Relaxed surfaces of AgNbO3 (Pbcm)

Miller indices refer to the conventional cell with roughly a = 5.5 Å, b = 5.6 Å, c = 15.6 Å. A slab's termination, or an adsorbate's site, needn't be the most stable one. Unless it was free, the lattice is the bulk crystal's, which may come from another functional.

A (111) slab (24 Ag, 24 Nb and 72 O atoms), relaxed in r2SCAN:
120
Lattice="7.9295 0 0 3.92 16.075 0 0 0 26.3721" pbc="T T F"
O 4.595 15.906 6.828
O 5.859 0.481 7.303
Ag 6.031 6.749 7.54
O 7.057 15.453 7.65
O 4.478 8.52 7.834
Nb 7.649 0.741 7.944
O 3.669 2.519 8.031
O 8.062 2.609 7.988
O 7.611 8.831 7.971
Ag 5.91 10.45 7.967
Ag 5.675 13.877 8.117
Nb 4.192 0.682 8.18
Ag 9.561 10.38 8.329
O 5.92 4.276 8.524
O 7.996 6.087 8.816
O 7.61 11.911 8.777
O 4.446 12.212 8.761
Nb 4.145 4.132 9.1
Nb 8.035 4.23 9.115
O 3.888 6.025 9.183
O 1.977 4.069 9.364
O 2.047 8.187 9.394
Nb 3.934 8.055 9.489
Ag 10.039 14.236 9.54
Nb 7.861 8.103 9.605
O 11.652 16.051 9.666
O 4.492 0.37 9.969
O 6.029 7.715 10.046
O 4.167 9.85 10.306
O 10.005 11.761 10.296
Ag 2.154 1.842 10.459
Nb 3.989 11.801 10.474
O 7.95 9.79 10.589
Nb 7.824 11.837 10.56
Ag 6.182 1.802 10.689
O 4.414 3.517 10.788
O 7.557 3.836 10.846
O 8.155 13.762 10.941
O 6.008 11.846 11.124
Ag 2.149 5.613 11.16
O 3.892 13.668 11.227
Ag 5.967 5.662 11.256
O 6.052 15.6 11.348
O 8.387 7.178 11.572
O 3.658 7.525 11.689
Nb 4.251 15.484 11.845
Ag 9.979 9.48 11.958
Nb 8.071 15.442 11.962
O 8.132 1.398 12.111
Ag 5.844 9.432 12.114
O 9.964 15.588 12.128
O 3.836 1.299 12.492
O 2.086 3.488 12.461
O 3.651 11.227 12.744
O 8.382 11.549 12.765
Nb 8.205 3.202 12.938
Nb 4.157 3.146 13.008
O 4.314 5.14 13.017
O 6.034 2.923 13.098
Ag 10.096 13.215 13.129
Ag 5.942 13.069 13.243
O 6.084 7.285 13.275
O 7.803 5.069 13.355
Nb 3.912 7.007 13.434
Nb 7.96 7.062 13.364
O 7.656 14.734 13.608
O 4.457 15.056 13.628
O 2.103 6.721 13.911
O 8.282 8.909 13.881
O 6.073 10.696 14.244
Ag 6.273 0.777 14.259
O 3.985 8.81 14.261
Ag 2.139 0.729 14.414
Nb 7.967 10.842 14.41
Nb 3.858 10.8 14.527
O 8.46 2.683 14.683
O 3.731 3.031 14.8
O 9.985 10.684 15.024
Ag 6.151 4.547 15.116
O 4.216 12.615 15.145
Ag 2.04 4.596 15.212
O 10.03 14.438 15.248
O 7.883 12.522 15.431
O 4.561 6.373 15.526
O 7.703 6.691 15.584
Ag 5.936 8.406 15.683
O 4.168 0.419 15.783
Nb 8.214 14.447 15.813
Ag 9.964 8.367 15.913
Nb 4.119 14.483 15.898
O 7.951 0.359 16.066
O 6.032 14.523 16.076
O 6.089 2.494 16.326
O 7.626 9.838 16.403
O 4.385 10.232 16.706
Nb 4.257 2.105 16.768
Ag 5.999 12.048 16.832
Nb 8.184 2.154 16.883
O 2.142 2.021 16.978
O 2.211 6.14 17.008
O 8.23 4.184 17.189
Nb 4.083 5.978 17.258
Nb 7.972 6.076 17.272
O 4.122 4.122 17.556
O 3.663 14.072 17.611
O 8.428 14.373 17.595
O 6.198 5.932 17.848
Ag 6.476 15.904 18.043
Nb 7.925 9.527 18.192
O 8.449 7.69 18.341
Ag 10.363 12.407 18.255
O 4.506 1.377 18.401
O 4.056 7.6 18.384
Nb 4.469 9.468 18.428
Ag 10.127 15.833 18.405
O 7.64 1.689 18.538
O 8.981 10.831 18.722
Ag 6.087 3.459 18.832
O 6.259 9.728 19.069
O 3.514 10.378 19.544

A (213) slab (40 Ag, 40 Nb and 120 O atoms), relaxed in r2SCAN with the first 82 atoms held:
200
Lattice="12.5799 0 0 -2.5836 17.2885 0 0 0 27.8902" pbc="T T F"
Ag 5.653 9.681 11.57
Ag 6.701 1.155 11.817
O 0.778 1.192 11.894
Nb 3.182 12.016 11.933
Nb 4.118 3.412 12.017
O 7.914 5.562 11.992
O 3.925 7.975 11.985
O 8.578 16.693 12.139
Ag 0.456 14.314 12.218
O 2.663 16.191 12.158
Ag 1.79 5.708 12.295
O 9.828 7.636 12.343
Nb -0.613 7.937 12.436
O 4.268 1.495 12.523
O 0.192 3.911 12.521
O 6.912 14.46 12.521
Nb -2.196 16.679 12.639
O 1.193 8.337 12.737
O -1.129 12.153 12.748
O 4.773 12.645 12.706
Ag 10.403 1.644 12.831
Ag 9.477 10.276 12.807
O 6.107 3.583 12.902
O -0.057 16.563 12.932
O 5.846 17.055 12.89
Nb 6.912 12.529 13
O 7.108 8.009 13.118
O 3.032 10.425 13.116
O -2.196 14.748 13.118
Nb 7.913 3.983 13.202
O 10.052 4.284 13.295
Ag 5.51 6.212 13.343
Ag 4.261 14.894 13.421
O 8.718 12.515 13.5
O 2.053 13.017 13.481
O -0.614 6.358 13.647
Nb 3.182 8.507 13.621
O 3.375 3.944 13.653
O 6.522 10.727 13.745
Nb 1.535 17.192 13.706
Ag 0.599 10.764 13.822
Ag 1.647 2.239 14.068
O 8.303 2.276 14.145
O 2.859 6.645 14.244
O -1.129 9.059 14.237
Nb -1.873 13.099 14.184
Nb 11.644 4.496 14.269
O 6.107 0.489 14.391
O -2.392 17.274 14.41
Ag 9.315 6.791 14.547
Ag 7.981 15.398 14.469
O 4.773 8.72 14.595
Nb 6.912 9.021 14.688
O 11.793 2.579 14.774
O 7.718 4.995 14.772
O 1.857 15.544 14.772
Nb 7.913 0.474 14.891
O 8.718 9.421 14.989
O 6.396 13.236 15
O -0.281 13.728 14.958
O 3.375 0.85 15.142
Ag 5.349 2.727 15.083
Ag 4.422 11.36 15.059
O 10.052 0.359 15.184
O 1.053 4.666 15.153
Nb 1.857 13.613 15.251
O 2.053 9.092 15.37
O 10.558 11.508 15.367
O 5.33 15.831 15.37
Nb 2.859 5.066 15.454
O 4.997 5.367 15.547
Ag 0.456 7.296 15.595
O 9.579 14.101 15.732
Ag -0.794 15.977 15.673
O 3.663 13.598 15.751
O 10.9 5.028 15.905
O 6.912 7.442 15.898
Nb 10.707 9.591 15.873
Nb 11.644 0.987 15.958
O 1.468 11.811 15.997
Ag 8.124 11.848 16.073
Ag 9.172 3.322 16.32
O 8.261 15.146 7.336
O 5.123 2.33 7.459
Ag 3.756 3.968 7.542
O 2.124 5.297 7.571
Ag 10.721 12.263 7.781
O -1.209 14.469 7.9
O 5.505 14.291 7.999
O 0.006 7.103 8.085
Ag 5.599 16.612 8.307
Ag 11.032 8.54 8.437
O 9.473 10.041 8.415
Nb 7.305 14.072 8.388
O 7.77 12.21 8.476
O 7.923 1.87 8.668
O 5.272 5.664 8.78
Nb 6.027 1.761 8.883
Nb 1.262 6.117 8.889
Ag 7.435 5.105 8.989
O -0.374 10.913 8.964
Ag 8.987 16.714 9.027
O 9.465 4.041 9.1
Ag 4.744 12.664 9.213
O 3.25 17.18 9.194
Nb -0.618 14.966 9.5
O 2.795 7.181 9.59
O 8.863 6.911 9.709
Nb 8.563 10.877 9.72
O 1.106 15.821 9.674
O 0.616 4.455 9.789
Ag 10.845 5.748 9.766
Nb 9.433 2.423 9.908
O 9.527 0.27 10.138
Nb 4.641 6.647 10.145
O 7.562 14.862 10.078
O 11.399 2.36 10.291
O 5.382 2.667 10.363
O -0.425 13.371 10.391
O 6.193 7.544 10.536
Ag 2.13 9.219 10.523
O 3.977 11.14 10.52
O 9.997 11.761 10.51
Nb 2.993 15.585 10.476
O -1.832 16.041 10.484
Ag 2.997 0.612 10.558
Nb -0.509 11.291 10.695
O 2.805 13.757 10.727
O 4.911 15.63 10.677
O 8.11 9.411 10.824
O -0.166 6.928 10.94
Nb 0.501 2.986 11.009
O 2.556 2.978 10.972
Ag 9.308 13.821 11.17
Nb 8.244 7.375 11.332
O 1.298 11.355 11.262
O 7.165 11.939 11.273
O 4.327 5.225 11.371
O 8.544 2.756 11.456
O -1.025 9.624 11.472
Nb 6.659 16.126 11.473
O 3.271 3.379 16.418
O 6.282 10.247 16.434
Nb 5.583 14.166 16.417
O 10.498 7.778 16.519
O 7.66 1.064 16.617
O 0.947 1.648 16.629
Nb 6.581 5.629 16.559
Ag 2.934 16.471 16.72
O -0.31 10.025 16.918
Nb 1.744 10.017 16.881
O 2.411 6.075 16.95
O 6.716 3.592 17.066
Nb 2.754 1.712 17.195
O 7.33 14.662 17.213
O 9.436 16.534 17.164
Ag -0.751 12.391 17.332
O 4.828 1.243 17.381
O 10.849 1.863 17.37
Ag 0.115 3.784 17.368
O 8.632 5.459 17.354
O 1.494 14.251 17.407
Nb 9.249 14.706 17.414
O 9.444 10.336 17.527
O 0.087 16.921 17.499
O 3.427 10.643 17.599
Nb 10.184 6.356 17.745
O 5.298 12.733 17.752
O 4.679 15.429 17.812
Nb 5.392 10.58 17.982
Ag 3.981 7.255 18.124
O 1.629 8.548 18.101
Nb 6.262 2.127 18.17
O 5.963 6.092 18.181
O -1.444 14.47 18.216
O -0.549 5.823 18.301
Nb 0.28 15.326 18.391
Ag 10.081 0.339 18.677
O 8.991 13.112 18.696
O 5.361 8.962 18.79
O 2.619 2.09 18.926
Ag 7.39 7.898 18.902
Ag 3.255 13.577 18.863
Nb 0.983 6.886 19.001
Nb 8.798 11.242 19.007
O 9.553 7.339 19.11
O 6.903 11.133 19.222
O 7.056 0.794 19.414
O 5.352 2.963 19.475
Ag 3.793 4.463 19.454
Nb 4.937 16.22 19.502
Ag 6.643 13.68 19.583
O 2.24 5.9 19.805
O 6.736 16.001 19.891
O 0.871 15.823 19.99
Ag 4.104 0.74 20.11
O 0.121 7.707 20.319
Ag 11.069 9.035 20.348
O 9.702 10.673 20.431
O 3.98 15.145 20.554

A (010) slab (32 Ag, 32 Nb and 96 O atoms), relaxed in r2SCAN with the first 88 atoms held:
160
Lattice="11.1505 0 0 0 15.5785 0 0 0 29.2158" pbc="T T F"
O 2.556 2.178 11.596
O 8.131 2.178 11.596
O 2.556 5.611 11.596
O 8.131 5.611 11.596
O 5.358 1.717 12.021
O 10.933 1.717 12.021
O 5.358 6.073 12.021
O 10.933 6.073 12.021
O 3.019 9.967 11.981
O 8.595 9.967 11.981
O 3.019 13.401 11.981
O 8.595 13.401 11.981
Nb 1.357 1.948 13.018
Nb 6.933 1.948 13.018
Ag 4.113 3.895 13.028
Ag 9.688 3.895 13.028
Nb 1.357 5.842 13.018
Nb 6.933 5.842 13.018
O 1.086 11.684 13.078
O 6.662 11.684 13.078
O 1.721 0 13.198
Ag 4.134 0 13.198
O 7.296 0 13.198
Ag 9.709 0 13.198
O 1.721 7.789 13.198
Ag 4.134 7.789 13.198
O 7.296 7.789 13.198
Ag 9.709 7.789 13.198
O 1.086 3.895 13.319
O 6.662 3.895 13.319
Nb 1.357 9.737 13.378
Nb 6.933 9.737 13.378
Ag 4.113 11.684 13.368
Ag 9.688 11.684 13.368
Nb 1.357 13.631 13.378
Nb 6.933 13.631 13.378
O 3.019 2.178 14.416
O 8.595 2.178 14.416
O 3.019 5.611 14.416
O 8.595 5.611 14.416
O 5.358 9.506 14.375
O 10.933 9.506 14.375
O 5.358 13.862 14.375
O 10.933 13.862 14.375
O 0.218 1.717 14.84
O 5.793 1.717 14.84
O 0.218 6.073 14.84
O 5.793 6.073 14.84
O 2.556 9.967 14.8
O 8.131 9.967 14.8
O 2.556 13.401 14.8
O 8.131 13.401 14.8
Nb 4.218 1.948 15.838
Nb 9.793 1.948 15.838
Ag 1.463 3.895 15.848
Ag 7.038 3.895 15.848
Nb 4.218 5.842 15.838
Nb 9.793 5.842 15.838
O 4.489 11.684 15.897
O 10.064 11.684 15.897
Ag 1.442 0 16.018
O 3.854 0 16.018
Ag 7.017 0 16.018
O 9.429 0 16.018
Ag 1.442 7.789 16.018
O 3.854 7.789 16.018
Ag 7.017 7.789 16.018
O 9.429 7.789 16.018
O 4.489 3.895 16.138
O 10.064 3.895 16.138
Nb 4.218 9.737 16.197
Nb 9.793 9.737 16.197
Ag 1.463 11.684 16.187
Ag 7.038 11.684 16.187
Nb 4.218 13.631 16.197
Nb 9.793 13.631 16.197
O 2.556 2.178 17.235
O 8.131 2.178 17.235
O 2.556 5.611 17.235
O 8.131 5.611 17.235
O 0.218 9.506 17.195
O 5.793 9.506 17.195
O 0.218 13.862 17.195
O 5.793 13.862 17.195
O 3.019 9.967 17.62
O 8.595 9.967 17.62
O 3.019 13.401 17.62
O 8.595 13.401 17.62
Ag 2.4 3.739 7.626
Ag 7.976 4.05 7.626
O 3.145 2.069 8.723
O 8.72 5.721 8.723
O 8.53 2.368 8.87
O 2.954 5.422 8.87
O 5.793 1.244 9.201
O 0.217 6.545 9.201
Ag 7.567 0.126 9.283
O 11.099 1.432 9.324
O 5.524 6.357 9.324
Ag 1.991 7.663 9.283
O 3.723 8.869 9.413
O 9.299 14.499 9.413
O 9.916 11.503 9.882
O 4.341 11.865 9.882
O 9.279 8.118 10.013
O 3.704 15.249 10.013
Ag 1.411 0.034 10.109
Nb 4.307 1.712 10.053
Nb 9.882 6.078 10.053
Ag 6.986 7.755 10.109
Nb 9.8 2.28 10.197
Ag 1.493 3.825 10.239
Ag 7.068 3.964 10.239
Nb 4.224 5.51 10.197
O 4.751 3.702 10.292
O 10.326 4.088 10.292
Nb 4.267 10.053 10.634
Nb 9.842 13.315 10.634
Nb 9.854 9.757 10.706
Nb 4.279 13.611 10.706
O 5.859 9.502 11.445
O 0.284 13.866 11.445
O 0.277 9.476 11.542
O 5.853 13.892 11.542
O 10.874 1.687 17.674
O 5.298 6.102 17.674
O 5.292 1.712 17.771
O 10.867 6.077 17.771
Nb 1.297 1.968 18.51
Nb 6.872 5.821 18.51
Nb 6.884 2.263 18.582
Nb 1.309 5.526 18.582
O 6.405 11.491 18.923
O 0.83 11.877 18.923
Nb 1.354 10.069 19.022
Ag 9.666 11.62 18.953
Ag 4.091 11.747 18.953
Nb 6.929 13.299 19.022
Ag 9.742 7.824 19.107
Ag 4.167 15.544 19.107
O 1.872 0.33 19.204
O 7.447 7.459 19.204
Nb 6.848 9.501 19.165
Nb 1.272 13.867 19.165
O 1.235 3.714 19.334
O 6.81 4.075 19.334
O 7.429 1.078 19.801
O 1.853 6.712 19.801
Ag 3.587 7.916 19.933
O 0.051 9.224 19.895
O 5.627 14.144 19.895
Ag 9.162 15.451 19.933
O 5.36 9.036 20.016
O 10.935 14.332 20.016
O 2.622 10.159 20.349
O 8.198 13.209 20.349
O 8.008 9.856 20.495
O 2.433 13.512 20.495
Ag 8.797 11.522 21.569
Ag 3.222 11.846 21.569

A (211) slab (40 Ag, 40 Nb and 120 O atoms), relaxed in r2SCAN with the first 82 atoms held:
200
Lattice="12.5799 0 0 -5.0545 15.7776 0 0 0 28.6527" pbc="T T F"
Ag 7.006 5.525 11.846
Ag -2.177 13.419 11.872
Nb 0.711 3.598 12.121
O 0.388 1.636 12.186
O 0.561 5.58 12.184
Nb 4.118 11.501 12.214
O 0.192 15.68 12.222
O 8.98 7.341 12.325
O 2.303 7.824 12.425
Ag -2.015 9.564 12.433
Ag 6.844 1.689 12.518
O 6.107 15.257 12.493
Nb 4.441 7.63 12.673
O 4.441 9.617 12.766
O 8.98 3.951 12.869
O 4.052 5.69 12.873
O 0.192 11.379 12.912
Nb -4.666 15.554 12.895
Ag 10.708 5.704 12.957
O 6.107 11.867 13.037
O 2.526 0.039 13.07
O 2.303 3.523 13.115
O 6.247 7.473 13.148
Ag 1.647 13.636 13.228
Nb 4.441 3.785 13.29
O -0.418 7.96 13.274
O -4.277 13.649 13.312
O 3.375 15.389 13.317
O 7.914 9.722 13.42
Nb 7.913 11.71 13.512
Ag 10.565 1.873 13.667
O 6.247 4.083 13.692
Ag 1.79 9.776 13.752
O -2.528 11.516 13.76
O 3.375 11.999 13.861
O 4.441 1.926 13.999
O -0.418 3.659 13.964
Nb 8.236 7.838 13.972
O -0.787 13.76 14.001
Nb -0.936 15.742 14.064
Ag 1.951 5.921 14.313
Ag 5.349 13.814 14.34
Nb 8.236 3.994 14.588
O 0.192 0.298 14.689
O 7.914 2.031 14.653
O 8.087 5.975 14.651
Nb -0.936 11.897 14.681
O 3.925 7.737 14.792
O 9.828 8.22 14.893
Ag 5.51 9.96 14.901
Ag 1.79 2.085 14.986
O 1.053 15.653 14.961
Nb -0.613 8.026 15.141
O -0.614 10.013 15.233
O 3.925 4.347 15.336
O -1.003 6.086 15.341
Nb 7.913 0.173 15.363
Ag 5.653 6.1 15.425
O 7.718 11.775 15.379
O 10.052 0.435 15.538
O 1.053 12.262 15.504
O 9.828 3.919 15.582
O 1.193 7.869 15.616
O 7.108 8.356 15.741
Ag -3.408 14.032 15.695
O 3.375 0.007 15.784
Nb -0.613 4.181 15.757
O 3.248 14.045 15.779
O 2.859 10.118 15.887
Nb 2.859 12.106 15.979
Ag 5.51 2.269 16.134
O 1.193 4.479 16.16
Ag 9.315 10.171 16.219
O 4.997 11.911 16.228
O -1.68 12.395 16.328
O 7.108 4.055 16.431
Nb 3.182 8.234 16.439
Nb 11.644 0.36 16.532
O -0.614 2.322 16.467
O 6.739 14.156 16.469
Ag 9.477 6.317 16.78
Ag 0.294 14.21 16.807
O 4.792 15.442 7.045
O 6.766 6.501 7.54
Ag 8.099 8.613 7.634
Ag 8.646 1.405 7.743
Ag 8.341 4.856 7.911
O 5.564 12.554 7.981
O 7.66 14.766 8.027
O 6.872 2.915 8.084
Nb 5.816 14.446 8.12
O 9.603 7.029 8.347
O 5.485 8.772 8.418
O 3.575 10.756 8.429
O 2.255 0.633 8.591
O 7.637 10.633 8.696
Nb 5.359 10.701 8.722
O -3.068 12.795 8.891
O 9.68 3.093 8.961
Nb 5.931 6.931 9.064
Nb -3.281 14.81 9.196
Ag 2.832 12.725 9.35
O 5.348 5 9.397
Ag -0.259 5.133 9.477
Nb 5.969 3.094 9.621
O 5.393 1.161 9.679
Ag 2.873 8.952 9.732
Nb -3.46 11.153 9.765
O 5.365 15.062 9.817
O 1.595 6.87 9.894
O -1.347 14.702 10.014
Ag 11.826 1.275 10.118
Ag 3.049 2.056 10.122
Nb 9.619 7.242 10.135
O 7.386 7.274 10.12
Ag 3.183 5.184 10.154
O 9.524 9.249 10.174
O 1.413 3.662 10.395
O 0.831 13.141 10.446
O 9.23 5.329 10.513
O 5.38 10.952 10.534
Nb 0.406 15.173 10.494
O 2.488 15.291 10.532
O -1.151 7.109 10.592
O -1.426 11.384 10.552
Nb 9.543 3.437 10.741
O 7.397 3.195 10.757
O 4.626 7.494 10.795
O 0.533 9.404 10.801
O -4.151 15.026 10.811
Ag 6.655 13.261 10.889
Nb 0.362 11.268 11.091
O 11.353 3.598 11.198
Ag 6.892 9.282 11.315
O 2.537 11.138 11.281
O 8.339 11.669 11.336
O 9.483 1.458 11.386
Nb 0.764 7.403 11.425
O 4.65 3.248 11.492
O 4.253 13.341 11.527
Nb 4.071 15.349 11.576
Nb 3.229 4.386 17.077
O 3.046 6.394 17.126
O 7.705 0.71 17.16
Nb 6.536 12.332 17.227
O 2.871 2.5 17.266
O -1.039 8.066 17.317
Ag 0.408 10.453 17.338
O 4.763 8.598 17.371
O 1.001 0.36 17.455
Nb 6.938 8.468 17.562
O -1.129 4.71 17.842
Ag 0.645 6.474 17.764
Nb 2.812 0.521 17.912
O 4.957 0.763 17.896
O 6.767 10.332 17.851
O 2.674 12.242 17.857
O 4.811 4.444 18.121
O 8.726 8.351 18.101
O 1.92 8.783 18.119
O 8.451 12.627 18.061
O -1.93 14.407 18.14
Nb 6.894 4.563 18.159
O 6.469 6.594 18.207
O 10.941 0.296 18.257
Ag 9.306 1.902 18.531
Ag 0.529 2.682 18.535
O -2.224 10.487 18.478
Nb -2.319 12.493 18.518
O -0.086 12.462 18.533
Ag 4.117 14.552 18.499
O 8.647 5.034 18.639
O 1.935 4.673 18.836
O 5.705 12.865 18.759
Nb -1.82 8.583 18.888
Ag 4.427 10.784 18.921
Nb 6.385 0.864 19.032
O 6.962 2.797 18.974
Ag 7.559 14.603 19.176
Ag 4.468 7.011 19.303
O 1.952 14.736 19.256
Nb 10.581 4.925 19.457
Nb 1.369 12.805 19.589
O 2.675 0.865 19.691
O -2.212 6.941 19.762
Nb 1.941 9.035 19.931
O -0.337 9.103 19.957
O 10.099 3.325 20.062
O 3.725 8.98 20.224
O 1.815 10.964 20.235
O -2.303 12.706 20.306
Nb 1.484 5.289 20.533
O 5.483 1.043 20.569
O -0.36 4.969 20.625
O 1.736 7.182 20.672
Ag -1.041 14.879 20.742
Ag 3.709 2.553 20.909
Ag -0.8 11.123 21.019
O 0.534 13.234 21.113
O 2.508 4.293 21.608

A (120) slab (40 Ag, 40 Nb and 120 O atoms), relaxed in r2SCAN:
200
Lattice="12.4951 0 0 0 15.5785 0 0 0 27.1409" pbc="T T F"
O 1.424 9.567 7.433
O 1.424 13.801 7.433
O 2.856 3.895 7.479
O 7.952 9.679 7.515
O 7.952 13.688 7.515
O 3.147 0.381 7.566
O 3.147 7.408 7.566
Ag 9.307 11.684 7.645
Ag 9.541 7.956 7.99
O 5.054 9.574 7.993
Ag 0.078 11.684 7.985
O 5.054 13.794 7.993
Ag 9.541 15.412 7.99
Ag 9.724 3.895 8.127
Ag 0.191 7.834 8.113
O 3.144 11.684 8.144
Ag 0.191 15.533 8.113
Nb 3.282 2.075 8.23
Nb 3.282 5.715 8.23
Nb 3.087 9.721 8.166
Nb 3.087 13.647 8.166
O 10.887 9.984 8.445
O 10.887 13.384 8.445
Ag 0.155 3.895 8.467
O 11.732 1.865 8.72
O 7.175 3.895 8.716
O 11.732 5.924 8.72
O 5.011 2.243 8.822
O 5.011 5.546 8.822
Nb 6.779 9.712 8.868
Nb 6.779 13.656 8.868
O 6.736 0.144 9.125
O 6.736 7.646 9.125
O 6.719 11.684 9.062
O 8.949 1.798 9.195
O 8.949 5.991 9.195
Nb 7.089 2.011 9.39
Nb 7.089 5.778 9.39
O 2.242 1.991 9.723
O 2.242 5.799 9.723
O 2.868 9.417 9.95
O 2.868 13.951 9.95
O 8.594 9.642 10.127
O 8.594 13.726 10.127
Nb 10.483 9.779 10.232
Nb 10.483 13.588 10.232
O 10.512 3.895 10.395
O 10.797 7.831 10.386
O 10.797 15.537 10.386
Ag 4.618 0.035 10.456
Nb 10.917 1.916 10.467
Nb 10.917 5.873 10.467
Ag 4.618 7.754 10.456
Ag 4.489 11.684 10.457
Ag 4.588 3.895 10.635
O 0.153 9.886 10.716
O 10.516 11.684 10.691
O 0.153 13.481 10.716
O 5.907 9.765 10.96
O 5.907 13.603 10.96
O 6.804 2.214 11.165
O 6.804 5.575 11.165
O 0.004 2.127 11.43
O 0.004 5.662 11.43
Ag 7.837 11.684 11.451
Nb 1.698 9.756 11.645
O 2.23 11.684 11.553
Nb 1.698 13.612 11.645
O 2.15 3.895 11.701
Ag 8.214 7.792 11.672
Ag 8.214 15.576 11.672
O 1.714 0.016 11.798
Nb 2.09 1.934 11.786
Nb 2.09 5.855 11.786
O 1.714 7.773 11.798
O 3.955 1.741 11.925
Ag 8.449 3.895 11.893
O 3.955 6.048 11.925
O 9.78 1.783 12.21
O 9.78 6.006 12.21
O 10.382 9.587 12.445
O 10.382 13.781 12.445
O 3.663 9.532 12.664
O 3.663 13.836 12.664
O 6.004 0.049 12.818
O 6.004 7.74 12.818
Ag 11.845 11.684 12.774
Ag 11.922 0.019 12.876
O 5.437 3.895 12.876
Ag 11.922 7.77 12.876
Nb 5.517 9.697 12.864
Nb 5.517 13.671 12.864
Ag 12.022 3.895 13.043
O 5.467 11.684 13.002
Nb 5.803 1.963 13.179
Nb 5.803 5.826 13.179
O 7.673 9.983 13.216
O 7.673 13.385 13.216
O 0.92 9.896 13.427
O 0.92 13.472 13.427
O 1.738 2.107 13.714
O 1.738 5.683 13.714
O 7.48 2.194 13.925
O 7.48 5.595 13.925
Nb 9.35 9.752 13.962
Nb 9.35 13.616 13.962
O 9.686 3.895 14.139
Ag 3.131 11.684 14.098
Nb 9.636 1.908 14.277
Nb 9.636 5.882 14.277
Ag 3.231 7.808 14.264
O 9.149 7.839 14.323
O 9.716 11.684 14.265
O 9.149 15.529 14.323
Ag 3.231 15.559 14.264
Ag 3.308 3.895 14.367
O 11.49 1.743 14.477
O 11.49 6.046 14.477
O 4.771 1.798 14.696
O 4.771 5.991 14.696
O 5.373 9.572 14.931
O 5.373 13.795 14.931
O 11.198 9.53 15.216
Ag 6.704 11.684 15.248
O 11.198 13.837 15.216
O 0.944 7.806 15.343
O 0.944 15.562 15.343
Nb 0.568 9.723 15.355
O 0.508 11.684 15.44
Nb 0.568 13.645 15.355
Ag 6.939 0.003 15.469
Nb 0.96 1.967 15.496
Nb 0.96 5.822 15.496
Ag 6.939 7.786 15.469
O 0.427 3.895 15.588
Ag 7.316 3.895 15.69
O 2.654 9.916 15.711
O 2.654 13.451 15.711
O 8.349 10.003 15.976
O 8.349 13.364 15.976
O 9.246 1.975 16.181
O 9.246 5.814 16.181
O 2.505 2.097 16.425
O 4.637 3.895 16.45
O 2.505 5.692 16.425
Ag 10.565 11.684 16.505
Ag 10.664 3.895 16.683
Ag 10.535 7.825 16.685
Nb 4.236 9.705 16.674
O 4.641 11.684 16.746
Nb 4.236 13.662 16.674
Ag 10.535 15.543 16.685
O 4.356 0.042 16.755
O 4.356 7.748 16.755
Nb 4.67 1.99 16.909
Nb 4.67 5.799 16.909
O 6.559 1.853 17.013
O 6.559 5.936 17.013
O 12.285 1.628 17.191
O 12.285 6.161 17.191
O 0.416 9.78 17.418
O 0.416 13.588 17.418
Nb 8.064 9.8 17.75
Nb 8.064 13.567 17.75
O 6.204 9.588 17.946
O 6.204 13.78 17.946
O 8.417 7.933 18.016
O 8.417 15.435 18.016
O 8.434 3.895 18.079
Nb 8.374 1.923 18.273
Nb 8.374 5.867 18.273
O 10.142 10.032 18.319
O 10.142 13.335 18.319
O 3.421 9.654 18.421
O 7.978 11.684 18.425
O 3.421 13.714 18.421
O 4.266 2.195 18.696
O 4.266 5.595 18.696
Ag 2.502 11.684 18.674
Nb 11.871 9.864 18.911
Nb 11.871 13.504 18.911
Ag 2.467 0.045 19.027
Nb 12.066 1.932 18.975
O 12.009 3.895 18.997
Nb 12.066 5.857 18.975
Ag 2.467 7.744 19.027
Ag 5.429 11.684 19.014
O 10.099 1.785 19.148
O 10.099 6.005 19.148
Ag 5.612 0.167 19.151
Ag 2.58 3.895 19.156
Ag 5.612 7.622 19.151
Ag 5.846 3.895 19.496
O 7.201 1.89 19.626
O 7.201 5.899 19.626
O 12.006 8.17 19.575
O 12.006 15.198 19.575
O 1.233 1.778 19.708
O 1.233 6.011 19.708
O 12.297 11.684 19.662
